Relaxed structures from a DFT study of the 180° domain wall on (21-30) in wurtzite Al0.917Y0.083N

They can include metastable forms and reference structures, such as a clean host or a free molecule. Learned potentials proposed many of the starting structures, and made any amorphous part.

The alloy with the wall at one place (Al99N108Y9), relaxed in r2SCAN+rVV10:
216
Lattice="10.0758 0 -0.0014 0 8.3621 -0.0077 -0.0041 2.9589 28.0203" pbc="T T T"
N 2.529 0.151 0.3
Y 4.8 0.22 0.373
N 7.605 0.23 0.381
Al 9.612 0.214 0.383
Al 1.999 1.854 0.692
Al 7.222 2.077 0.745
N 0.046 1.98 0.759
N 5.347 2.275 0.778
N 7.706 5.589 1.357
Al 9.614 5.601 1.417
Al 4.744 5.604 1.507
N 2.872 5.821 1.564
N 0.15 7.376 1.747
Al 7.204 7.349 1.798
Al 2.08 7.446 1.78
N 5.368 7.259 2.019
N 2.816 2.302 2.337
Al 4.689 2.58 2.472
N 7.716 2.629 2.486
Al 9.602 2.608 2.457
N 0.021 4.402 2.762
Al 7.132 4.432 2.752
Y 2.212 4.337 2.919
N 5.164 4.377 2.91
N 7.806 8.014 3.445
N 2.717 7.966 3.541
Al 9.692 8.009 3.476
Al 4.637 7.954 3.581
N 0.239 1.431 3.79
Al 2.143 1.354 3.825
Al 7.159 1.37 3.807
N 5.244 1.396 3.872
N 7.78 5.183 4.336
Al 9.649 5.081 4.467
Al 4.639 5.053 4.655
N 0.222 6.831 4.849
Al 7.165 6.87 4.812
N 2.767 5.122 4.856
N 5.261 6.82 4.96
Al 2.131 6.857 4.96
N 7.863 1.767 5.487
Al 9.737 1.962 5.516
N 2.672 2.053 5.546
Al 4.601 2.019 5.574
N 0.097 3.835 5.882
Al 2.108 3.84 6.02
N 5.087 3.794 5.978
Y 7.287 3.813 5.959
N 7.774 7.354 6.543
Al 4.651 7.423 6.641
Al 9.69 7.408 6.558
N 2.747 7.47 6.646
N 0.234 0.819 6.914
N 5.254 0.845 6.946
Al 7.181 0.76 6.903
Al 2.135 0.858 6.958
N 2.701 4.437 7.712
Al 4.606 4.429 7.684
Al 9.731 4.469 7.665
N 0.261 6.234 7.902
N 7.856 4.548 7.962
Al 2.148 6.242 7.971
N 5.239 6.218 8.003
Al 7.17 6.292 7.976
Al 9.696 1.439 8.597
N 7.771 1.472 8.57
N 2.752 1.46 8.66
Al 4.664 1.451 8.659
N 0.253 3.208 8.904
Al 2.137 3.222 9.021
N 5.258 3.234 9.034
Al 7.183 3.188 9.064
N 7.86 7.06 9.506
Al 9.727 6.868 9.569
N 2.693 6.837 9.687
Al 4.602 6.832 9.703
N 0.238 8.601 9.946
Al 2.137 8.623 10.014
N 5.254 8.615 10.023
Al 7.172 8.693 9.984
Al 9.74 3.744 10.596
Al 4.608 3.834 10.727
N 2.717 3.852 10.709
N 7.865 3.515 10.765
N 0.099 5.63 10.989
Y 7.307 5.611 11.043
Al 2.107 5.634 11.052
N 5.085 5.624 11.074
Al 9.688 9.17 11.632
N 0.369 2.492 11.748
N 2.771 9.175 11.731
Al 4.653 9.177 11.747
N 7.758 9.145 11.763
Al 2.205 2.59 12.007
N 5.193 2.619 12.099
Al 7.103 2.534 12.153
Al 4.6 6.244 12.794
N 2.719 6.269 12.756
Al 9.716 6.342 12.772
N 7.849 6.28 13.073
Al 2.119 8.031 13.094
N 5.225 7.994 13.098
N 0.198 8.111 13.08
Al 7.162 8.008 13.156
Y 9.835 3.193 13.683
N 2.633 3.228 13.773
Al 4.632 3.244 13.812
N 7.558 3.214 13.862
N 0.372 5.198 13.95
Al 2.218 5.067 14.113
N 5.179 5.033 14.165
Al 7.111 5.001 14.235
N 2.18 8.597 14.919
Al 5.275 8.624 14.904
N 7.176 8.648 14.902
Al 0.249 8.634 14.958
Al 2.751 1.998 15.256
N 4.66 2.006 15.257
Al 7.769 1.995 15.312
N 9.679 1.936 15.45
N 2.368 5.594 15.93
Y 0.078 5.583 16.034
Al 5.238 5.617 15.986
N 7.277 5.609 16.052
Al 2.811 7.388 16.244
N 4.698 7.41 16.246
Al 7.741 7.494 16.249
N 9.625 7.625 16.358
N 2.136 2.61 16.947
Al 5.259 2.592 16.959
N 7.138 2.583 16.964
Al 0.213 2.513 17.098
Al 2.799 4.375 17.286
N 4.687 4.372 17.3
Al 7.72 4.284 17.398
N 9.593 4.163 17.597
N 7.066 8.146 17.85
Al 0.295 8.014 18.046
N 2.211 7.979 17.969
Al 5.212 8.027 17.971
Al 2.748 9.78 18.302
N 4.637 9.794 18.343
Al 7.765 9.796 18.34
N 9.684 9.707 18.45
Al 5.203 4.913 19.046
N 2.201 4.954 19.005
N 7.058 4.718 19.069
Al 0.284 4.893 19.134
N 9.954 6.728 19.375
Al 2.743 6.763 19.361
N 4.721 6.769 19.376
Y 7.719 6.762 19.389
N 2.12 10.36 19.974
Al 0.208 10.333 20.108
Al 5.253 10.343 20.063
N 7.166 10.286 20.095
N 4.63 3.748 20.415
Al 2.736 3.752 20.375
Al 7.766 3.691 20.452
N 9.689 3.74 20.489
Al 0.29 7.353 21.119
N 2.206 7.382 21.111
Al 5.197 7.377 21.167
Al 2.729 9.21 21.329
N 7.069 7.429 21.365
N 9.672 9.107 21.424
N 4.635 9.174 21.444
Al 7.77 9.153 21.493
N 2.122 4.391 22.038
Al 5.252 4.366 22.099
N 7.168 4.373 22.138
Al 0.216 4.368 22.153
Al 2.734 6.103 22.44
N 9.685 6.152 22.441
N 4.641 6.131 22.496
Al 7.776 6.148 22.527
N 2.012 9.945 22.874
Al 0.154 9.787 23.106
Al 5.345 9.768 23.128
N 7.24 9.804 23.177
Al 2.721 3.224 23.394
N 4.652 3.172 23.435
Al 7.781 3.21 23.521
N 9.673 3.198 23.519
N 2.056 6.506 24.143
Al 0.179 6.691 24.18
Al 5.345 6.701 24.187
N 7.243 6.708 24.238
Y 2.734 8.572 24.377
N 4.957 8.502 24.486
Al 7.777 8.532 24.506
N 9.723 8.528 24.486
N 2.137 3.727 25.127
Al 5.241 3.757 25.148
Al 0.234 3.756 25.22
N 7.147 3.774 25.229
Al 2.736 5.444 25.536
Al 7.808 5.523 25.577
N 9.68 5.512 25.553
N 4.681 5.557 25.601
Al 5.393 9.132 26.203
Al 0.116 9.196 26.23
N 7.296 9.16 26.248
N 1.937 9.347 26.192
N 4.611 10.822 26.315
Al 2.687 10.96 26.506
Al 7.771 10.955 26.564
N 9.657 10.973 26.588
N 2.048 5.867 27.211
Al 0.156 6.08 27.261
N 7.326 6.173 27.26
Al 5.394 6.257 27.278
Y 2.607 7.932 27.629
Al 7.823 7.94 27.594
N 9.808 7.92 27.624
N 4.902 8.022 27.656

The alloy with the wall at one place (Al99N108Y9), relaxed in r2SCAN+rVV10:
216
Lattice="10.0758 0 -0.0035 0 8.3621 -0.0079 -0.0098 2.9582 28.0201" pbc="T T T"
N 2.702 0.286 0.384
Al 4.605 0.298 0.367
N 7.748 0.298 0.368
Al 9.674 0.295 0.418
N 5.246 2.035 0.719
Al 7.157 2.026 0.73
Al 2.113 2.023 0.769
N 0.216 1.959 0.93
N 2.609 5.629 1.449
Al 4.641 5.639 1.446
N 7.533 5.637 1.472
Y 9.823 5.619 1.496
N 5.173 7.446 1.729
Al 7.091 7.463 1.677
Al 2.16 7.482 1.751
N 0.307 7.643 1.802
N 2.768 2.602 2.435
Al 4.648 2.614 2.422
N 7.755 2.649 2.404
Al 9.674 2.549 2.565
Al 2.182 4.351 2.842
N 5.181 4.409 2.793
Al 7.101 4.367 2.779
N 0.339 4.184 3.027
N 7.839 8.163 3.264
N 2.689 8.019 3.486
Al 4.585 8.024 3.466
Al 9.718 8.08 3.479
Al 2.115 1.44 3.797
N 5.259 1.423 3.786
Al 7.173 1.469 3.777
N 0.219 1.415 3.943
N 7.85 4.727 4.468
N 2.697 5.009 4.531
Al 4.587 4.997 4.51
Al 9.732 4.877 4.594
Al 2.111 6.797 4.844
N 5.041 6.799 4.825
N 0.114 6.769 4.864
Y 7.265 6.791 4.859
N 2.751 2.038 5.451
Al 4.66 2.015 5.493
N 7.767 1.946 5.552
Al 9.684 2.001 5.608
N 5.259 3.796 5.835
Al 7.177 3.722 5.889
Al 2.128 3.786 5.864
N 0.227 3.762 5.99
N 2.664 7.417 6.581
Al 4.587 7.399 6.559
Al 9.743 7.406 6.666
N 5.267 0.8 6.837
Al 2.144 0.884 6.807
N 7.875 7.467 6.846
N 0.236 0.832 6.976
Al 7.167 0.826 6.958
N 2.743 4.42 7.517
Al 4.651 4.41 7.527
N 7.774 4.408 7.587
Al 9.688 4.396 7.645
Al 2.135 6.135 7.907
N 5.261 6.18 7.872
N 0.227 6.174 8.003
Al 7.168 6.18 7.997
N 2.854 1.619 8.35
Al 4.713 1.468 8.526
Al 9.595 1.438 8.647
N 7.696 1.472 8.65
Al 2.142 3.254 8.878
N 5.266 3.256 8.879
N 0.213 3.191 8.999
Al 7.157 3.25 8.975
N 2.819 6.529 9.601
Al 4.69 6.698 9.615
N 7.695 6.741 9.717
Al 9.595 6.76 9.689
Y 2.153 8.596 9.846
N 5.203 8.523 9.886
Al 7.158 8.56 9.977
N 10.009 8.574 10.028
N 2.706 3.761 10.614
Al 4.624 3.793 10.575
N 7.804 3.816 10.676
Al 9.692 3.795 10.709
Al 2.106 5.487 10.981
N 5.25 5.546 11.039
N 0.183 5.59 11.056
Al 7.138 5.551 11.072
Al 4.74 9.197 11.598
N 5.34 2.56 11.733
N 7.663 9.162 11.719
N 2.907 9.429 11.67
Al 9.551 9.178 11.763
Al 7.189 2.604 11.982
Al 2.12 2.664 12.019
N 0.188 2.579 12.072
N 2.733 5.939 12.655
Al 4.635 6.182 12.729
Al 9.607 6.204 12.748
N 7.672 6.173 12.764
Y 2.243 8.008 13.11
N 5.137 8.002 13.085
Al 7.138 7.952 13.071
N 10.037 7.984 13.136
Y 5.023 3.124 13.814
N 7.305 3.171 13.795
Al 0.262 3.197 13.883
N 2.285 3.157 13.879
Al 2.73 4.942 14.228
Al 7.813 4.923 14.195
N 9.737 4.957 14.182
N 4.645 5.201 14.324
N 7.269 8.577 14.848
Al 0.094 8.609 14.947
Al 5.355 8.515 14.976
N 1.941 8.765 15.074
Al 7.807 2.009 15.183
N 9.696 2.053 15.257
Al 2.686 2.01 15.389
N 4.56 1.766 15.48
N 2.019 5.316 15.902
Al 0.159 5.519 15.926
N 7.271 5.55 15.918
Al 5.369 5.572 15.981
Al 7.789 7.381 16.233
N 4.927 7.334 16.343
N 9.733 7.35 16.318
Y 2.731 7.323 16.404
N 7.167 2.583 16.884
Al 5.257 2.549 17.035
Al 0.217 2.602 16.998
N 2.118 2.588 17.091
Al 2.732 4.328 17.337
Al 7.782 4.313 17.279
N 4.643 4.359 17.294
N 9.684 4.372 17.344
N 7.18 8.123 17.848
Al 5.314 8.035 18.031
Al 0.233 8.007 18.072
N 2.108 8.077 18.331
Al 7.783 9.817 18.286
N 4.655 9.776 18.433
N 9.687 9.784 18.351
Al 2.741 9.814 18.477
N 7.072 4.705 18.959
Al 5.204 4.907 19.034
Al 0.281 4.978 19.032
N 2.21 5.006 19.057
Y 7.682 6.742 19.445
N 4.767 6.777 19.426
N 9.882 6.757 19.398
Al 2.767 6.797 19.514
N 7.183 10.308 20.031
Al 0.214 10.378 20.067
Al 5.267 10.362 20.115
N 2.121 10.42 20.153
Al 7.767 3.711 20.379
N 9.692 3.798 20.385
Al 2.738 3.81 20.464
N 4.641 3.776 20.453
Al 0.28 7.394 21.1
N 2.183 7.395 21.213
Al 5.214 7.415 21.217
N 7.087 7.497 21.417
N 9.706 9.167 21.418
Al 2.739 9.201 21.478
N 4.621 9.193 21.465
Al 7.769 9.233 21.461
Al 0.198 4.401 22.101
Al 5.258 4.406 22.137
N 7.183 4.422 22.057
N 2.112 4.414 22.156
N 9.693 6.201 22.407
Al 2.735 6.169 22.53
N 4.612 6.159 22.498
Al 7.763 6.155 22.524
N 7.078 9.98 23.015
Al 0.289 9.779 23.105
Al 5.205 9.832 23.149
N 2.196 9.804 23.187
N 9.692 3.159 23.427
Al 2.736 3.233 23.52
N 4.634 3.246 23.521
Al 7.767 3.263 23.458
Al 0.276 6.775 24.095
N 7.032 6.529 24.184
Al 5.182 6.724 24.21
N 2.188 6.762 24.249
N 9.938 8.587 24.474
Al 2.737 8.579 24.559
N 4.71 8.577 24.56
Y 7.702 8.568 24.567
Al 0.209 3.776 25.119
N 7.146 3.716 25.227
N 2.12 3.809 25.238
Al 5.244 3.776 25.242
N 9.571 5.489 25.211
Al 7.701 5.474 25.506
Al 2.769 5.566 25.627
N 4.664 5.558 25.621
Al 0.287 9.28 26.199
N 2.188 9.181 26.311
Al 5.176 9.222 26.338
N 7.008 9.31 26.509
Al 2.719 10.985 26.601
N 4.62 10.99 26.588
Al 7.777 10.987 26.627
N 9.731 11.044 26.555
Y 10.06 6.168 27.198
N 2.261 6.175 27.337
Al 5.265 6.196 27.297
N 7.281 6.196 27.269
N 9.504 8.22 27.404
Al 2.772 7.942 27.654
N 4.681 7.956 27.669
Al 7.638 8.055 27.686

The alloy with the wall at one place (Al99N108Y9), relaxed in r2SCAN+rVV10:
216
Lattice="10.0758 0 0 0 8.3621 0 -0.0194 2.9316 28.0229" pbc="T T T"
N 2.705 0.288 0.385
Al 4.609 0.3 0.367
N 7.751 0.3 0.368
Al 9.677 0.297 0.42
N 5.248 2.037 0.72
Al 7.159 2.028 0.731
Al 2.116 2.024 0.77
N 0.219 1.961 0.929
Al 4.643 5.64 1.448
N 2.612 5.63 1.451
N 7.536 5.639 1.474
Y 9.826 5.62 1.5
N 5.175 7.448 1.731
Al 7.094 7.465 1.677
Al 2.163 7.484 1.753
N 0.31 7.645 1.8
N 2.771 2.603 2.437
Al 4.651 2.615 2.425
N 7.758 2.65 2.405
Al 9.677 2.55 2.567
Al 2.185 4.352 2.845
N 5.184 4.411 2.797
Al 7.103 4.368 2.781
N 0.342 4.185 3.027
N 7.842 8.166 3.264
N 2.692 8.02 3.49
Al 4.588 8.025 3.469
Al 9.722 8.082 3.48
Al 2.118 1.442 3.801
N 5.262 1.426 3.79
Al 7.175 1.471 3.779
N 0.222 1.417 3.942
N 7.853 4.727 4.471
N 2.7 5.009 4.536
Al 4.59 4.998 4.516
Al 9.735 4.877 4.598
Al 2.115 6.798 4.849
N 5.043 6.801 4.831
N 0.118 6.769 4.859
Y 7.266 6.792 4.857
N 2.754 2.039 5.457
Al 4.664 2.017 5.498
N 7.769 1.947 5.555
Al 9.687 2.002 5.609
N 5.262 3.799 5.842
Al 7.181 3.724 5.894
Al 2.131 3.786 5.871
N 0.229 3.761 5.99
N 2.668 7.417 6.59
Al 4.59 7.401 6.566
Al 9.746 7.404 6.661
N 5.27 0.803 6.845
Al 2.147 0.884 6.815
N 7.876 7.465 6.844
N 0.239 0.83 6.967
Al 7.169 0.825 6.962
N 2.745 4.418 7.527
Al 4.654 4.413 7.536
N 7.776 4.409 7.595
Al 9.693 4.395 7.65
Al 2.138 6.133 7.916
N 5.259 6.185 7.883
N 0.23 6.174 7.988
Al 7.164 6.183 7.997
N 2.858 1.617 8.361
Al 4.716 1.472 8.535
Al 9.603 1.433 8.638
N 7.702 1.468 8.653
Al 2.151 3.249 8.893
N 5.266 3.261 8.89
N 0.22 3.179 8.994
Al 7.156 3.242 8.978
N 2.822 6.513 9.624
Al 4.695 6.701 9.639
N 7.695 6.752 9.714
Al 9.585 6.761 9.672
N 5.209 8.532 9.899
Y 2.164 8.58 9.858
Al 7.164 8.566 9.998
N 10.03 8.567 10.01
N 2.722 3.76 10.64
Al 4.635 3.817 10.591
N 7.798 3.796 10.682
Al 9.679 3.779 10.698
Al 2.063 5.465 10.965
Al 7.177 5.538 11.046
N 0.122 5.561 10.971
N 5.256 5.561 11.044
Al 4.764 9.218 11.606
N 7.716 9.175 11.716
Al 9.616 9.198 11.724
N 2.886 9.407 11.68
N 5.342 2.578 11.75
Al 2.13 2.65 12.037
Al 7.193 2.591 12.004
N 0.209 2.587 12.074
N 2.057 5.906 12.766
Al 0.183 6.112 12.798
N 7.291 6.154 12.841
Al 5.373 6.269 12.83
N 4.99 8.077 13.122
Y 2.704 7.936 13.204
Al 7.796 7.941 13.151
N 9.791 7.934 13.162
Y 5.007 3.178 13.814
N 7.3 3.179 13.81
Al 0.275 3.183 13.892
N 2.314 3.152 13.892
Al 7.839 4.936 14.175
N 9.719 4.945 14.189
Al 2.685 4.96 14.212
N 4.567 5.311 14.242
Al 5.423 8.543 14.929
Al 0.123 8.595 14.927
N 7.329 8.581 14.858
N 1.945 8.755 15.025
Al 7.823 2.024 15.194
N 9.713 2.044 15.26
Al 2.701 2 15.383
N 4.586 1.782 15.46
N 2.017 5.313 15.914
Al 0.159 5.511 15.939
Al 5.349 5.603 15.948
N 7.26 5.552 15.908
Al 7.806 7.378 16.248
N 9.753 7.345 16.325
N 4.933 7.367 16.314
Y 2.727 7.327 16.404
N 7.174 2.583 16.889
Al 0.224 2.595 16.997
Al 5.264 2.554 17.023
N 2.126 2.576 17.085
Al 2.733 4.322 17.332
Al 7.774 4.318 17.274
N 4.645 4.372 17.264
N 9.68 4.365 17.348
N 7.186 8.123 17.852
Al 5.319 8.042 18.015
Al 0.237 8.005 18.074
N 2.113 8.078 18.331
Al 7.789 9.818 18.289
N 4.661 9.784 18.425
N 9.692 9.781 18.355
Al 2.747 9.814 18.478
N 7.07 4.706 18.956
Al 5.204 4.912 19.019
Al 0.283 4.975 19.031
N 2.214 5.003 19.054
Y 7.684 6.741 19.448
N 4.769 6.781 19.414
N 9.885 6.755 19.402
Al 2.771 6.795 19.512
N 7.186 10.309 20.031
Al 0.217 10.377 20.067
Al 5.271 10.365 20.11
N 2.124 10.42 20.151
Al 7.768 3.712 20.376
N 4.643 3.781 20.443
N 9.694 3.798 20.388
Al 2.741 3.81 20.462
Al 0.283 7.393 21.1
N 2.187 7.395 21.21
Al 5.216 7.417 21.211
N 7.087 7.498 21.417
N 9.709 9.167 21.421
Al 2.742 9.201 21.476
N 4.624 9.196 21.461
Al 7.771 9.234 21.461
Al 0.2 4.401 22.099
Al 5.26 4.408 22.131
N 7.185 4.424 22.054
N 2.115 4.415 22.154
N 9.695 6.202 22.41
Al 2.737 6.169 22.528
N 4.614 6.161 22.493
Al 7.764 6.156 22.524
N 7.08 9.982 23.014
Al 0.291 9.78 23.105
Al 5.208 9.834 23.146
N 2.199 9.804 23.186
N 9.694 3.16 23.43
Al 2.739 3.234 23.518
N 4.636 3.248 23.517
Al 7.769 3.264 23.456
Al 0.279 6.776 24.094
N 7.034 6.53 24.184
Al 5.184 6.725 24.207
N 2.191 6.763 24.247
N 9.94 8.588 24.477
Al 2.74 8.58 24.559
N 4.713 8.579 24.559
Y 7.704 8.569 24.567
Al 0.211 3.777 25.118
N 7.148 3.717 25.226
N 2.123 3.81 25.237
Al 5.246 3.777 25.24
N 9.574 5.49 25.214
Al 7.704 5.476 25.505
Al 2.772 5.568 25.627
N 4.666 5.56 25.62
Al 0.289 9.281 26.199
N 2.191 9.182 26.311
Al 5.178 9.223 26.338
N 7.01 9.312 26.509
Al 2.722 10.987 26.602
N 4.623 10.992 26.588
Al 7.779 10.989 26.626
N 9.734 11.046 26.558
Y -0.012 6.17 27.201
N 2.265 6.177 27.337
Al 5.268 6.198 27.297
N 7.283 6.197 27.269
N 9.507 8.221 27.409
Al 2.776 7.943 27.654
N 4.684 7.958 27.67
Al 7.641 8.057 27.687

The alloy with the wall at one place (Al99N108Y9), relaxed in r2SCAN+rVV10:
216
Lattice="10.0758 0 0 0 8.3621 0 -0.0194 2.9316 28.0229" pbc="T T T"
N 2.704 0.286 0.387
Al 4.607 0.299 0.369
N 7.751 0.299 0.37
Al 9.676 0.296 0.423
N 5.247 2.036 0.72
Al 7.158 2.027 0.731
Al 2.115 2.024 0.771
N 0.218 1.96 0.931
Al 4.642 5.639 1.449
N 2.611 5.63 1.452
N 7.536 5.638 1.474
Y 9.826 5.62 1.499
N 5.174 7.447 1.732
Al 7.093 7.464 1.678
Al 2.162 7.483 1.755
N 0.309 7.644 1.804
N 2.77 2.603 2.437
Al 4.649 2.615 2.424
N 7.756 2.65 2.404
Al 9.676 2.55 2.569
Al 2.184 4.352 2.846
N 5.183 4.411 2.797
Al 7.102 4.368 2.78
N 0.34 4.186 3.028
N 7.841 8.165 3.265
N 2.69 8.02 3.492
Al 4.586 8.025 3.469
Al 9.72 8.081 3.484
Al 2.116 1.442 3.8
N 5.26 1.425 3.788
Al 7.174 1.47 3.778
N 0.22 1.417 3.944
N 7.852 4.729 4.468
N 2.698 5.01 4.537
Al 4.588 4.999 4.515
Al 9.734 4.879 4.598
N 5.041 6.801 4.83
N 0.117 6.771 4.866
Al 2.113 6.799 4.853
Y 7.265 6.793 4.859
N 2.752 2.041 5.455
Al 4.661 2.017 5.495
N 7.768 1.95 5.552
Al 9.685 2.004 5.611
N 5.259 3.799 5.841
Al 7.178 3.725 5.888
Al 2.13 3.788 5.873
N 0.229 3.764 5.991
N 2.665 7.418 6.595
Al 4.588 7.401 6.564
Al 9.745 7.408 6.671
N 5.268 0.802 6.839
Al 2.144 0.887 6.811
N 7.876 7.471 6.844
N 0.237 0.835 6.975
Al 7.167 0.829 6.957
N 2.744 4.421 7.53
Al 4.651 4.412 7.535
N 7.774 4.413 7.584
Al 9.689 4.399 7.647
Al 2.138 6.133 7.927
N 5.262 6.184 7.878
N 0.23 6.176 8.004
Al 7.169 6.185 7.995
N 2.854 1.623 8.352
Al 4.711 1.47 8.525
Al 9.594 1.442 8.647
N 7.695 1.478 8.647
Al 2.143 3.254 8.896
N 5.262 3.256 8.889
N 0.214 3.194 8.994
Al 7.154 3.255 8.97
N 2.824 6.519 9.633
Al 4.694 6.702 9.624
N 7.702 6.75 9.71
Al 9.605 6.761 9.694
Y 2.151 8.592 9.841
N 5.198 8.533 9.89
Al 7.153 8.567 9.973
N 10.009 8.576 10.02
N 2.694 3.734 10.648
Al 4.62 3.789 10.588
N 7.801 3.828 10.664
Al 9.692 3.808 10.695
Al 2.139 5.468 11.025
N 5.254 5.548 11.036
N 0.205 5.598 11.061
Al 7.143 5.562 11.055
Al 4.722 9.208 11.602
N 7.659 9.167 11.712
N 2.879 9.417 11.671
N 5.354 2.567 11.766
Al 9.55 9.162 11.752
Al 7.187 2.611 11.972
N 0.122 2.583 12.075
Al 2.058 2.64 12.083
N 7.712 6.2 12.743
N 2.795 5.842 12.763
Al 4.674 6.154 12.758
Al 9.6 6.207 12.759
Y 2.28 7.966 13.112
N 5.112 8.005 13.068
Al 7.122 7.969 13.055
N 10.061 7.988 13.126
Y 4.768 3.195 13.775
N 7.599 3.207 13.757
Al 9.597 3.202 13.779
N 2.495 3.104 13.854
Al 1.964 4.832 14.13
N 0.019 4.983 14.107
Al 7.228 5.048 14.151
N 5.352 5.233 14.206
N 7.245 8.565 14.84
Al 0.117 8.627 14.926
Al 5.335 8.518 14.958
N 1.961 8.751 15.061
Al 7.754 1.976 15.235
N 9.645 2.032 15.277
Al 2.688 2.003 15.374
N 4.602 1.787 15.463
N 2.01 5.293 15.925
Al 0.121 5.523 15.955
Al 5.423 5.598 16.015
N 7.357 5.583 15.992
Al 7.822 7.405 16.24
N 4.894 7.332 16.324
N 9.756 7.37 16.318
Y 2.7 7.291 16.399
N 7.156 2.597 16.903
Al 0.225 2.593 16.982
Al 5.256 2.557 17.028
N 2.125 2.573 17.082
Al 2.739 4.316 17.326
Al 7.804 4.313 17.302
N 4.653 4.37 17.276
N 9.695 4.354 17.36
N 7.168 8.142 17.835
Al 5.3 8.042 18.014
Al 0.242 8.012 18.077
N 2.114 8.073 18.334
Al 7.783 9.823 18.297
N 4.655 9.783 18.429
N 9.688 9.785 18.356
Al 2.743 9.808 18.474
N 7.075 4.704 18.974
Al 5.207 4.907 19.034
Al 0.291 4.972 19.038
N 2.22 5 19.055
N 4.773 6.779 19.418
Y 7.678 6.75 19.429
N 9.881 6.753 19.397
Al 2.773 6.792 19.513
N 7.185 10.309 20.038
Al 0.218 10.377 20.068
Al 5.269 10.36 20.113
N 2.124 10.417 20.151
Al 7.771 3.711 20.389
N 9.697 3.796 20.393
Al 2.742 3.806 20.464
N 4.644 3.775 20.451
Al 0.281 7.39 21.098
N 2.186 7.391 21.211
Al 5.219 7.413 21.212
N 7.092 7.491 21.409
N 9.71 9.164 21.422
Al 2.742 9.197 21.476
N 4.625 9.191 21.464
Al 7.772 9.229 21.463
Al 0.202 4.398 22.104
Al 5.261 4.404 22.138
N 7.185 4.418 22.064
N 2.116 4.411 22.157
N 9.697 6.199 22.411
Al 2.738 6.167 22.529
N 4.616 6.158 22.495
Al 7.766 6.153 22.521
N 7.082 9.975 23.018
Al 0.293 9.776 23.105
Al 5.208 9.829 23.15
N 2.2 9.801 23.187
N 9.695 3.156 23.433
Al 2.74 3.23 23.52
N 4.637 3.243 23.522
Al 7.77 3.259 23.462
Al 0.28 6.773 24.094
N 7.035 6.529 24.183
Al 5.185 6.723 24.209
N 2.192 6.76 24.249
N 9.943 8.585 24.479
Al 2.739 8.577 24.56
N 4.712 8.576 24.562
Y 7.707 8.566 24.573
Al 0.212 3.774 25.121
N 7.148 3.715 25.229
N 2.123 3.807 25.239
Al 5.246 3.775 25.243
N 9.574 5.487 25.215
Al 7.703 5.474 25.505
Al 2.772 5.566 25.628
N 4.667 5.557 25.621
Al 0.29 9.279 26.2
N 2.191 9.18 26.313
Al 5.177 9.222 26.34
N 7.009 9.311 26.512
Al 2.721 10.985 26.604
N 4.622 10.99 26.59
Al 7.778 10.987 26.629
N 9.734 11.043 26.561
Y -0.013 6.168 27.201
N 2.264 6.175 27.338
Al 5.267 6.197 27.297
N 7.282 6.196 27.269
N 9.505 8.219 27.408
Al 2.775 7.942 27.656
N 4.683 7.956 27.672
Al 7.639 8.055 27.688
